Relaxed surfaces of CsHoTe2 (R-3m)

Miller indices refer to the conventional cell with roughly a = 4.5 Å, c = 26.4 Å. A slab's termination, or an adsorbate's site, needn't be the most stable one. Unless it was free, the lattice is the bulk crystal's, which may come from another functional.

A (10-14) slab (5 Cs, 5 Ho and 10 Te atoms), relaxed in r2SCAN+rVV10:
20
Lattice="4.4728 0 0 0 10.248 0 0 0 30.2947" pbc="T T F"
Cs 2.236 4.289 8.124
Te 0 7.428 8.144
Te 0 1.258 8.69
Ho 2.236 9.364 8.756
Te 2.236 9.377 11.687
Ho 0 1.275 11.783
Cs 0 6.323 11.767
Te 2.236 3.348 12.026
Te 0 1.078 14.868
Ho 2.236 3.172 15.147
Cs 2.236 8.296 15.147
Te 0 5.266 15.426
Te 2.236 2.996 18.268
Cs 0 0.021 18.528
Ho 0 5.068 18.511
Te 2.236 7.215 18.608
Ho 2.236 7.227 21.539
Te 0 5.086 21.605
Cs 2.236 2.054 22.171
Te 0 9.164 22.151

A (10-17) slab (12 Cs, 12 Ho and 24 Te atoms), relaxed in r2SCAN+rVV10:
48
Lattice="8.9455 0 0 -2.2364 12.6506 0 0 0 32.6415" pbc="T T F"
Cs 6.708 12.184 8.096
Te 0.025 9.671 9.263
Te 4.449 9.67 9.265
Te -0.004 5.599 9.776
Te 4.478 5.626 9.783
Ho 2.233 7.645 9.881
Ho 6.713 7.665 9.893
Cs 2.283 2.764 10.8
Cs 6.663 2.758 10.793
Te 2.236 12.594 11.92
Te 6.71 12.61 11.882
Ho 0.013 10.532 12.223
Ho 4.46 10.534 12.22
Te 2.236 8.424 12.706
Te 6.71 8.44 12.717
Cs -0.003 5.508 13.609
Cs 4.476 5.518 13.618
Te 2.238 2.699 14.659
Te 6.708 2.698 14.653
Ho 4.475 0.595 14.946
Ho -0.001 0.607 14.952
Te -0.008 11.158 15.245
Te 4.482 11.156 15.244
Cs 2.234 8.307 16.317
Cs 6.712 8.298 16.324
Te 0.008 5.446 17.396
Te 4.464 5.449 17.397
Ho 2.238 3.347 17.689
Ho 6.707 3.36 17.696
Te -0.002 1.255 17.983
Te 4.474 1.256 17.989
Cs 0.003 11.097 19.033
Cs 4.469 11.086 19.024
Te 2.235 8.165 19.925
Te 6.71 8.181 19.935
Ho -0.013 6.072 20.419
Ho 4.485 6.071 20.422
Te 6.71 4.011 20.721
Te 2.235 3.995 20.76
Cs -0.047 1.19 21.842
Cs 4.519 1.196 21.849
Ho 2.232 8.94 22.748
Ho 6.712 8.959 22.761
Te 0.004 11.005 22.865
Te 4.468 10.979 22.859
Te -0.025 6.934 23.378
Te 4.497 6.934 23.377
Cs 2.237 4.42 24.546

A (0001) slab (4 Cs, 4 Ho and 8 Te atoms), relaxed in r2SCAN+rVV10:
16
Lattice="4.4728 0 0 0 7.7471 0 0 0 34.0828" pbc="T T F"
Cs 0 7.728 8.561
Te 0 2.624 10.903
Te 2.236 6.417 10.949
Ho 2.236 1.32 12.591
Ho 0 5.137 12.639
Te 0 0.003 14.279
Te 2.236 3.869 14.319
Cs 2.236 6.482 17.026
Cs 0 2.556 17.057
Te 2.236 1.288 19.804
Te 0 5.169 19.763
Ho 2.236 3.901 21.443
Ho 0 7.719 21.492
Te 0 2.621 23.134
Te 2.236 6.415 23.18
Cs 2.236 1.311 25.522

A (10-11) slab (8 Cs, 8 Ho and 16 Te atoms), relaxed in r2SCAN+rVV10:
32
Lattice="8.9455 0 0 -2.2364 8.9451 0 0 0 31.7119" pbc="T T F"
Cs -0.013 0.284 7.89
Te 2.229 3.019 8.988
Te 6.717 3.058 8.969
Ho 0.01 4.516 10.324
Ho 4.463 4.501 10.313
Te 6.703 6.567 11.044
Te 2.243 6.506 11.1
Cs 2.298 0.499 11.824
Cs 6.647 0.506 11.808
Te -0.012 3.378 13.033
Te 4.485 3.397 13.036
Ho 2.233 5.326 13.945
Ho 6.713 5.348 13.944
Te 0.003 7.172 14.951
Te 4.47 7.161 14.963
Cs -0.006 1.113 15.849
Cs 4.478 1.123 15.863
Te 6.712 4.021 16.749
Te 2.233 4.01 16.761
Ho 4.469 5.834 17.768
Ho 0.004 5.855 17.767
Te 2.249 7.803 18.679
Te 6.697 7.785 18.676
Cs 2.174 1.738 19.888
Cs 6.771 1.73 19.904
Te -0.007 4.676 20.612
Te 4.479 4.614 20.668
Ho 2.226 6.665 21.388
Ho 6.719 6.68 21.398
Te 4.465 8.124 22.742
Te 0.007 8.162 22.724
Cs 4.486 1.952 23.821
